Relaxed structures from a DFT study of gaseous C2H3F; name: fluoroethylene

They can include metastable forms and fragments. An ion may have rearranged or come apart. Learned potentials proposed many of the starting structures.

The neutral form of the molecule with SMILES C=CF (2 C, 1 F and 3 H atoms, singlet), relaxed in ωB97X-D3(BJ):
6
pbc="F F F"
C 0.699 -0.076 -0.022
C -0.612 0.054 -0.056
F -1.335 0.3 1.051
H 1.25 0.01 0.907
H 1.236 -0.272 -0.94
H -1.237 -0.017 -0.939

The cation of the molecule with SMILES C=CF (2 C, 1 F and 3 H atoms, charge +1, doublet), relaxed in ωB97X-D3(BJ):
6
pbc="F F F"
C 0.728 -0.084 -0.008
C -0.67 0.066 -0.062
F -1.304 0.299 1.013
H 1.247 -0.001 0.944
H 1.278 -0.281 -0.924
H -1.279 0 -0.964
